Relaxed structures: Sb(0001) on YOF(0001) (rhombohedral oxyfluoride structure)

The metal film is strained to fit the substrate, and the learned potential PET-MAD placed it. DFT then relaxed the substrate's upper half and the film's two nearest planes, with the rest of the film rigid.

The strained film alone (42 Sb atoms), relaxed in r2SCAN+rVV10:
42
Lattice="5.679 9.8363 0 -11.358 0 0 0 0 34.5715" pbc="T T F"
Sb -2.299 0.593 19.79
Sb -9.62 1.98 19.784
Sb -5.553 3.393 19.751
Sb -1.469 4.779 19.814
Sb 2.566 6.247 19.802
Sb -4.757 7.614 19.791
Sb -0.719 9.015 19.817
Sb -4.746 1.065 21.303
Sb -0.677 2.446 21.341
Sb -7.983 3.867 21.285
Sb -3.937 5.261 21.297
Sb 0.128 6.678 21.34
Sb 4.185 8.096 21.338
Sb -3.143 9.486 21.337
Sb -11.235 0.118 23.695
Sb -7.178 1.524 23.695
Sb -3.122 2.929 23.695
Sb 0.934 4.334 23.695
Sb -6.367 5.739 23.695
Sb -2.311 7.144 23.695
Sb 1.746 8.55 23.695
Sb -2.311 0.587 25.206
Sb -9.612 1.992 25.206
Sb -5.556 3.397 25.206
Sb -1.499 4.803 25.206
Sb 2.557 6.208 25.206
Sb -4.745 7.613 25.206
Sb -0.688 9.018 25.206
Sb -4.745 1.055 27.477
Sb -0.688 2.46 27.477
Sb -7.99 3.866 27.477
Sb -3.933 5.271 27.477
Sb 0.123 6.676 27.477
Sb 4.18 8.081 27.477
Sb -3.122 9.486 27.477
Sb -11.235 0.118 28.987
Sb -7.178 1.524 28.987
Sb -3.122 2.929 28.987
Sb 0.934 4.334 28.987
Sb -6.367 5.739 28.987
Sb -2.311 7.144 28.987
Sb 1.746 8.55 28.987

The substrate's slab alone (36 F, 36 O and 36 Y atoms), relaxed in r2SCAN+rVV10:
108
Lattice="5.679 9.8363 0 -11.358 0 0 0 0 34.5715" pbc="T T F"
F -5.68 3.277 5.5
F -1.894 3.277 5.5
F 1.892 3.277 5.5
F -3.787 6.556 5.5
F -0.001 6.556 5.5
F 3.785 6.556 5.5
F -1.894 9.835 5.5
F 1.892 9.835 5.5
F 5.678 9.835 5.5
Y -9.466 1.092 6.562
Y -5.679 1.092 6.562
Y -1.893 1.092 6.562
Y -7.572 4.37 6.562
Y -3.786 4.37 6.562
Y 0 4.37 6.562
Y -5.679 7.649 6.562
Y -1.893 7.649 6.562
Y 1.893 7.649 6.562
O -7.573 2.185 7.127
O -3.787 2.185 7.127
O -0.001 2.185 7.127
O -5.68 5.463 7.127
O -1.894 5.463 7.127
O 1.892 5.463 7.127
O -3.787 8.742 7.127
O -0.001 8.742 7.127
O 3.785 8.742 7.127
O -9.465 1.092 8.813
O -5.679 1.092 8.813
O -1.893 1.092 8.813
O -7.572 4.371 8.813
O -3.786 4.371 8.813
O 0 4.371 8.813
O -5.679 7.65 8.813
O -1.893 7.65 8.813
O 1.893 7.65 8.813
Y -7.572 2.185 9.375
Y -3.786 2.185 9.375
Y 0 2.185 9.375
Y -5.679 5.464 9.375
Y -1.893 5.464 9.375
Y 1.893 5.464 9.375
Y -3.786 8.743 9.375
Y 0 8.743 9.375
Y 3.786 8.743 9.375
F -7.572 0 10.426
F -3.786 0 10.426
F 0 0 10.426
F -5.679 3.279 10.426
F -1.893 3.279 10.426
F 1.893 3.279 10.426
F -3.786 6.557 10.426
F 0 6.557 10.426
F 3.786 6.557 10.426
F -7.572 2.186 11.783
F -3.786 2.186 11.783
F 0 2.186 11.783
F -5.679 5.465 11.783
F -1.893 5.465 11.783
F 1.893 5.465 11.783
F -3.786 8.743 11.783
F 0 8.743 11.783
F 3.786 8.743 11.783
Y -7.572 -0.001 12.832
Y -3.786 -0.001 12.832
Y 0 -0.001 12.832
Y -5.679 3.278 12.832
Y -1.893 3.278 12.832
Y 1.893 3.278 12.832
Y -3.786 6.557 12.832
Y 0 6.557 12.832
Y 3.786 6.557 12.832
O -9.465 1.092 13.394
O -5.679 1.092 13.394
O -1.893 1.092 13.394
O -7.572 4.371 13.394
O -3.787 4.371 13.394
O 0 4.371 13.394
O -5.679 7.65 13.394
O -1.893 7.65 13.394
O 1.893 7.65 13.394
O -5.68 3.278 15.077
O -1.894 3.278 15.077
O 1.892 3.278 15.077
O -3.787 6.556 15.077
O -0.001 6.556 15.077
O 3.785 6.556 15.077
O -1.894 9.835 15.077
O 1.892 9.835 15.077
O 5.678 9.835 15.077
Y -9.466 1.092 15.643
Y -5.68 1.092 15.643
Y -1.894 1.092 15.643
Y -7.573 4.371 15.643
Y -3.787 4.371 15.643
Y -0.001 4.371 15.643
Y -5.68 7.649 15.643
Y -1.894 7.649 15.643
Y 1.892 7.649 15.643
F -7.573 2.185 16.704
F -3.787 2.185 16.704
F -0.001 2.185 16.704
F -5.68 5.464 16.704
F -1.894 5.464 16.704
F 1.892 5.464 16.704
F -3.787 8.742 16.704
F -0.001 8.742 16.704
F 3.785 8.742 16.704

The strained film alone (42 Sb atoms), relaxed in r2SCAN+rVV10:
42
Lattice="5.679 9.8363 0 -11.358 0 0 0 0 34.5715" pbc="T T F"
Sb -2.286 0.607 18.788
Sb -9.587 2.012 18.788
Sb -5.531 3.417 18.788
Sb -1.474 4.823 18.788
Sb 2.582 6.228 18.788
Sb -4.719 7.633 18.788
Sb -0.663 9.038 18.788
Sb -4.72 1.076 20.312
Sb -0.663 2.481 20.312
Sb -7.965 3.886 20.312
Sb -3.908 5.291 20.312
Sb 0.148 6.696 20.312
Sb 4.204 8.102 20.312
Sb -3.097 9.507 20.312
Sb -11.212 0.138 22.667
Sb -7.155 1.543 22.667
Sb -3.099 2.948 22.667
Sb 0.958 4.353 22.667
Sb -6.344 5.758 22.667
Sb -2.288 7.164 22.667
Sb 1.769 8.569 22.667
Sb -2.287 0.606 24.178
Sb -9.589 2.011 24.178
Sb -5.533 3.417 24.178
Sb -1.476 4.822 24.178
Sb 2.58 6.227 24.178
Sb -4.721 7.632 24.178
Sb -0.665 9.037 24.178
Sb -4.721 1.074 26.449
Sb -0.665 2.48 26.449
Sb -7.966 3.885 26.449
Sb -3.91 5.29 26.449
Sb 0.146 6.695 26.449
Sb 4.203 8.101 26.449
Sb -3.099 9.506 26.449
Sb -11.212 0.138 27.959
Sb -7.155 1.543 27.959
Sb -3.099 2.948 27.959
Sb 0.958 4.353 27.959
Sb -6.344 5.758 27.959
Sb -2.288 7.164 27.959
Sb 1.769 8.569 27.959
